Relaxed surfaces of LiHf3B8 (P6/mmm)

Miller indices refer to the conventional cell with roughly a = 3.1 Å, c = 13.9 Å. A slab's termination, or an adsorbate's site, needn't be the most stable one. Unless it was free, the lattice is the bulk crystal's, which may come from another functional.

A (0001) slab (8 B, 3 Hf and 1 Li atoms), relaxed in r2SCAN with the first 6 atoms held:
12
Lattice="3.123 0 0 -1.5615 2.7046 0 0 0 27.146" pbc="T T F"
Hf 0 0 10.978
B 1.562 0.902 12.723
B 0 1.803 12.723
Hf 0 0 14.469
B 1.562 0.902 16.215
B 0 1.803 16.215
Li 0 0 7.901
B 1.562 0.902 9.258
B 0 1.803 9.258
Hf 0 0 18
B 1.562 0.902 19.617
B 0 1.803 19.617
